Relaxed surfaces of PtGa (Pnma)

Miller indices refer to the conventional cell with roughly a = 5.6 Å, b = 3.8 Å, c = 6.2 Å. A slab's termination, or an adsorbate's site, needn't be the most stable one. Unless it was free, the lattice is the bulk crystal's, which may come from another functional.

A (001) slab (8 Ga and 8 Pt atoms), relaxed in r2SCAN:
16
Lattice="3.7626 0 0 0 5.4977 0 0 0 26.0439" pbc="T T F"
Ga 0.941 1.38 7.409
Pt 2.822 2.782 8.159
Pt 2.822 5.471 8.153
Ga 0.941 4.13 9.211
Ga 2.822 1.369 10.283
Pt 0.941 0.004 11.398
Pt 0.941 2.741 11.388
Ga 2.822 4.116 12.466
Ga 0.941 1.382 13.578
Pt 2.822 5.493 14.646
Pt 2.822 2.757 14.656
Ga 0.941 4.129 15.761
Ga 2.822 1.368 16.833
Pt 0.941 0.026 17.891
Pt 0.941 2.716 17.885
Ga 2.822 4.117 18.635

A (013) slab (24 Ga and 24 Pt atoms), relaxed in r2SCAN:
48
Lattice="5.4977 0 0 0 13.0037 0 0 0 25.6495" pbc="T T F"
Pt 0.002 0.004 7.081
Pt 2.75 0.008 7.081
Ga 4.129 2.006 7.419
Ga 1.38 11.011 7.423
Ga 1.375 1.038 8.902
Ga 4.125 11.981 8.902
Pt 0.035 3.209 9.067
Pt 2.716 3.21 9.059
Pt 2.783 9.809 9.071
Pt 5.465 9.809 9.065
Ga 4.123 5.204 9.352
Ga 1.376 7.815 9.354
Pt 0.001 0.007 10.875
Pt 2.749 0.005 10.873
Ga 4.118 2.167 10.904
Ga 1.377 4.314 10.94
Ga 4.127 8.703 10.942
Ga 1.37 10.847 10.914
Pt 0.001 6.508 10.955
Pt 2.75 6.509 10.956
Ga 1.375 1.026 12.828
Pt 2.752 3.217 12.825
Pt 5.494 3.217 12.818
Ga 4.124 5.395 12.821
Ga 1.374 7.609 12.828
Pt 0.003 9.786 12.831
Pt 2.746 9.787 12.825
Ga 4.123 11.978 12.822
Ga 4.128 2.157 14.735
Ga 1.371 4.301 14.707
Pt 2.748 6.495 14.693
Pt 5.497 6.495 14.694
Ga 4.12 8.69 14.71
Ga 1.38 10.836 14.745
Pt 2.749 12.999 14.777
Pt 5.497 12.996 14.775
Ga 4.122 5.189 16.295
Ga 1.375 7.799 16.297
Pt 0.033 3.194 16.585
Pt 2.714 3.194 16.579
Pt 2.782 9.794 16.59
Pt 5.463 9.794 16.583
Ga 1.373 1.023 16.748
Ga 4.122 11.966 16.748
Ga 4.118 1.993 18.226
Ga 1.368 10.997 18.23
Pt 2.748 12.995 18.569
Pt 5.496 12.999 18.569

A (012) slab (20 Ga and 20 Pt atoms), relaxed in r2SCAN with the first 16 atoms held:
40
Lattice="5.4977 0 0 0 9.9151 0 0 0 26.0705" pbc="T T F"
Ga 4.291 2.462 10.785
Pt 0.035 0.254 11.101
Pt 2.784 0.42 11.295
Ga 1.542 8.127 11.611
Ga 3.956 5.991 12.01
Pt 2.714 3.784 12.326
Pt 5.463 3.95 12.519
Ga 1.207 1.742 12.836
Ga 4.291 9.521 13.235
Pt 0.035 7.313 13.551
Pt 2.784 7.479 13.744
Ga 1.542 5.272 14.061
Ga 3.956 3.135 14.46
Pt 2.714 0.928 14.776
Pt 5.463 1.094 14.969
Ga 1.207 8.801 15.286
Ga 4.005 1.658 7.371
Pt 2.728 9.482 7.458
Pt 5.475 9.613 7.543
Ga 1.255 7.604 8.086
Ga 4.245 5.156 8.636
Pt 0.067 3.076 8.697
Pt 2.762 3.192 8.847
Ga 1.49 0.99 9.086
Ga 4.015 8.869 9.489
Pt 2.712 6.66 9.885
Pt 5.466 6.786 10.065
Ga 1.256 4.576 10.371
Ga 4.242 6.687 15.699
Pt 0.032 4.477 16.005
Pt 2.786 4.603 16.185
Ga 1.482 2.394 16.582
Ga 4.007 0.358 16.984
Pt 2.736 8.071 17.224
Ga 1.253 6.107 17.434
Pt 5.431 8.187 17.373
Ga 4.242 3.658 17.984
Pt 0.023 1.65 18.527
Pt 2.77 1.781 18.613
Ga 1.493 9.604 18.699
